Relaxed structures from a DFT study of F on O's site in amorphous In-Zn oxide (In:Zn = 1:3)

They can include metastable forms and reference structures, such as a clean host or a free molecule. Learned potentials proposed many of the starting structures, and made any amorphous part.

A periodic cell (FIn18O80Zn54, charge +1), relaxed in r2SCAN:
153
Lattice="12.2725 0 0 0 12.2725 0 0 0 12.2725" pbc="T T T"
Zn 1.995 0.479 0.045
O 9.914 6.425 0.145
O 0.244 9.107 0.112
Zn 2.311 9.355 0.245
O 6.931 1.811 0.277
O 12.248 12.129 0.362
In 9.017 1.594 0.454
Zn 3.422 2.935 0.478
O 4.664 6.778 0.589
O 9.404 10.137 0.641
Zn 5.387 4.977 0.703
Zn 9.123 8.143 0.724
O 10.894 2.506 0.844
In 10.484 4.55 0.846
O 0.353 4.569 1.117
O 7.261 5.257 1.232
O 1.906 7.508 1.348
O 2.024 1.902 1.438
Zn 5.224 11.089 1.447
O 3.901 9.602 1.483
Zn 5.769 2.087 1.832
O 4.547 3.637 1.864
Zn 12.254 8.604 1.958
Zn 0.292 2.667 2.061
O 9.078 0.455 2.183
Zn 1.073 5.89 2.328
O 7.066 10.726 2.256
Zn 0.191 11.812 2.33
Zn 7.188 6.76 2.388
In 3.816 7.493 2.444
O 4.918 0.401 2.541
Zn 9.504 10.715 2.505
O 8.629 8.09 2.647
O 9.932 4.694 2.833
Zn 3.062 1.075 2.913
Zn 7.978 4.186 2.897
O 11.467 10.181 2.898
Zn 7.35 0.3 3.082
O 2.811 5.744 3.133
O 12 1.201 3.203
O 7.159 2.506 3.182
O 11.995 7.11 3.19
Zn 3.249 10.212 3.225
O 2.031 11.671 3.205
O 5.745 7.52 3.412
In 6.753 9.354 3.74
Zn 10.152 0.871 3.788
In 9.898 6.745 3.769
In 3.722 4.146 3.902
O 2.754 8.462 4.01
O 7.925 5.773 4.095
O 0.555 3.651 4.316
O 3.863 2.12 4.42
Zn 10.919 3.943 4.365
O 4.849 10.096 4.497
O 9.377 11.358 4.468
Zn 1.031 7.835 4.584
Zn 4.85 12.05 4.733
O 6.689 0.344 4.911
O 5.51 4.533 4.902
Zn 0.153 1.793 5.083
In 6.186 2.49 5.081
Zn 6.261 6.324 5.122
Zn 1.587 11.407 5.119
O 10.329 2.237 5.171
In 11.014 10.256 5.237
O 10.286 8.194 5.288
O 10.348 5.342 5.637
Zn 3.84 8.612 5.559
O 0.757 9.578 5.552
O 12.1 12.09 5.587
O 7.522 9.472 5.678
Zn 1.075 4.71 5.891
Zn 8.431 4.899 5.891
Zn 7.975 11.447 5.928
O 3.255 12.183 5.903
O 2.977 4.278 5.996
O 0.977 6.667 6.136
O 7.719 3.179 6.381
Zn 11.419 6.988 6.37
O 5.059 7.331 6.386
In 3.236 2.22 6.562
O 7.699 6.484 6.717
Zn 4.122 5.564 6.838
O 1.19 1.876 6.878
In 8.899 8.287 6.936
Zn 6.049 9.027 6.902
O 5.272 1.859 6.975
In 9.434 2.04 7.024
O 3.328 9.164 7.425
Zn 1.31 9.35 7.369
O 10.109 10.064 7.387
Zn 0.18 0.156 7.45
O 8.259 0.301 7.543
O 5.809 10.879 7.578
In 3.683 11.242 7.704
O 0.189 4.565 7.755
Zn 10.544 5.018 7.786
Zn 6.517 3.12 8.003
O 10.358 6.994 8.039
Zn 6.276 0.517 8.132
O 5.568 4.772 8.082
O 1.56 11.215 8.119
O 10.976 1.145 8.214
O 9.413 3.646 8.413
Zn 0.971 6.284 8.434
O 2.945 6.095 8.501
O 7.342 8.521 8.468
In 6.855 6.382 8.636
In 0.702 2.766 8.77
O 2.931 3.081 8.841
O 0.621 8.276 8.764
Zn 11.147 9.198 8.798
In 9.641 11.918 9.12
In 3.673 7.973 9.167
Zn 6.518 10.236 9.319
O 4.359 0.038 9.355
O 6.664 1.918 9.58
In 4.125 4.704 9.665
O 11.484 10.993 9.825
Zn 3.22 1.522 9.915
O 5.214 6.68 9.967
Zn 1.122 11.472 9.99
Zn 9.905 2.958 10.103
O 8.361 6.356 10.079
Zn 10.365 6.643 10.223
Zn 8.427 8.598 10.221
O 4.983 9.351 10.154
O 8.182 10.73 10.152
O 1.246 1.159 10.281
O 0.005 6.159 10.358
O 11.85 3.255 10.503
O 10.348 8.615 10.522
Zn 0.534 7.99 10.782
O 9.843 1.037 10.856
O 2.524 8.039 10.917
Zn 4.215 10.961 10.895
Zn 6.999 3.206 11.065
Zn 5.749 0.943 11.175
O 5.283 4.046 11.263
Zn 0.482 4.677 11.441
Zn 11.783 1.466 11.51
F 2.587 4.693 11.526
Zn 5.627 7.884 11.493
O 2.389 11.027 11.454
O 8.84 3.703 11.632
O 3.879 1.392 11.732
Zn 8.129 5.647 11.815
In 11.094 10.493 11.799
O 7.405 8.46 11.95
O 5.87 11.394 11.904
Zn 2.843 6.624 12.147
Zn 7.581 10.491 12.164

A periodic cell (FIn18O80Zn54, charge +1), relaxed in HSE06:
153
Lattice="12.2725 0 0 0 12.2725 0 0 0 12.2725" pbc="T T T"
Zn 1.997 0.483 0.016
O 9.936 6.393 0.117
O 0.237 9.108 0.123
Zn 2.314 9.352 0.242
O 6.945 1.805 0.285
O 12.252 12.134 0.358
In 9.021 1.591 0.463
Zn 3.42 2.933 0.477
O 4.675 6.788 0.593
O 9.408 10.156 0.616
Zn 5.399 4.983 0.709
Zn 9.158 8.142 0.675
O 10.884 2.514 0.828
In 10.48 4.548 0.869
O 0.336 4.57 1.12
O 7.263 5.285 1.242
O 1.923 7.512 1.343
O 2.023 1.896 1.422
O 3.91 9.604 1.494
Zn 5.254 11.081 1.454
Zn 5.778 2.088 1.842
O 4.554 3.63 1.855
Zn 0.284 2.645 2.032
Zn 12.232 8.617 1.971
O 9.074 0.454 2.183
Zn 1.086 5.899 2.313
O 7.078 10.707 2.316
Zn 0.182 11.818 2.336
Zn 7.228 6.809 2.387
In 3.817 7.49 2.439
O 4.923 0.393 2.547
Zn 9.467 10.688 2.506
O 8.72 8.062 2.594
O 9.927 4.692 2.842
Zn 3.058 1.066 2.898
Zn 7.95 4.215 2.897
O 11.45 10.192 2.899
Zn 7.359 0.3 3.1
O 2.836 5.725 3.102
O 11.99 1.209 3.203
O 7.163 2.51 3.191
O 12.007 7.11 3.188
Zn 3.23 10.198 3.22
O 2.027 11.667 3.211
O 5.752 7.542 3.397
Zn 10.153 0.855 3.797
In 9.914 6.739 3.762
In 6.672 9.382 3.788
In 3.748 4.149 3.895
O 2.751 8.443 4.003
O 7.934 5.798 4.099
O 3.845 2.126 4.403
O 0.535 3.643 4.367
Zn 10.903 3.931 4.38
O 4.803 10.113 4.529
O 9.382 11.353 4.482
Zn 1.024 7.836 4.591
Zn 4.841 12.074 4.734
O 6.685 0.352 4.923
O 5.537 4.519 4.864
Zn 0.127 1.798 5.096
In 6.208 2.494 5.084
Zn 6.255 6.324 5.111
Zn 1.578 11.415 5.122
O 10.305 2.225 5.186
In 11.01 10.253 5.244
O 10.285 8.184 5.278
O 10.342 5.334 5.648
Zn 3.806 8.606 5.57
O 0.748 9.583 5.555
O 12.099 12.096 5.59
O 7.515 9.463 5.676
Zn 1.092 4.717 5.905
Zn 8.423 4.91 5.893
Zn 7.983 11.445 5.934
O 3.247 12.199 5.916
O 3.001 4.279 5.989
O 0.971 6.674 6.145
O 7.716 3.183 6.393
Zn 11.408 6.982 6.372
O 5.045 7.333 6.366
In 3.231 2.216 6.521
O 7.683 6.49 6.721
O 1.205 1.885 6.918
Zn 4.106 5.577 6.866
In 8.9 8.269 6.919
Zn 6.051 9.012 6.906
O 5.256 1.872 6.954
In 9.419 2.028 7.033
O 3.323 9.16 7.444
Zn 1.304 9.355 7.377
O 10.108 10.028 7.363
Zn 0.173 0.173 7.455
O 8.244 0.299 7.551
O 5.788 10.868 7.572
In 3.671 11.236 7.697
O 0.214 4.572 7.77
Zn 10.565 4.994 7.772
Zn 6.491 3.121 7.996
O 10.347 6.974 8.036
Zn 6.257 0.518 8.116
O 5.57 4.785 8.091
O 1.555 11.217 8.115
O 10.931 1.1 8.208
O 9.436 3.627 8.408
O 2.953 6.106 8.52
Zn 0.972 6.3 8.452
O 7.345 8.513 8.456
In 6.859 6.382 8.637
In 0.768 2.805 8.789
O 0.597 8.289 8.767
Zn 11.122 9.204 8.811
O 2.951 3.109 8.88
In 9.627 11.931 9.137
In 3.675 7.979 9.181
O 4.35 0.025 9.337
Zn 6.509 10.219 9.297
O 6.636 1.916 9.575
In 4.145 4.72 9.675
O 11.466 10.995 9.844
Zn 3.241 1.519 9.909
O 5.217 6.693 9.954
Zn 1.117 11.471 9.983
Zn 9.918 2.962 10.111
O 8.348 6.346 10.072
O 8.177 10.727 10.118
Zn 10.367 6.638 10.214
Zn 8.429 8.576 10.197
O 4.98 9.351 10.155
O 1.26 1.157 10.278
O 0.013 6.159 10.364
O 11.872 3.248 10.489
O 10.341 8.605 10.533
Zn 0.528 7.992 10.786
O 9.83 1.037 10.868
O 2.519 8.041 10.911
Zn 4.221 10.968 10.89
Zn 7 3.187 11.062
Zn 5.76 0.937 11.191
O 5.308 4.078 11.257
Zn 0.479 4.675 11.445
O 2.393 11.02 11.448
Zn 11.774 1.457 11.488
F 2.589 4.703 11.546
Zn 5.634 7.887 11.49
O 8.837 3.697 11.633
O 3.892 1.397 11.727
Zn 8.148 5.633 11.815
In 11.108 10.503 11.813
O 7.419 8.457 11.929
O 5.882 11.385 11.909
Zn 2.862 6.635 12.144
Zn 7.603 10.483 12.101
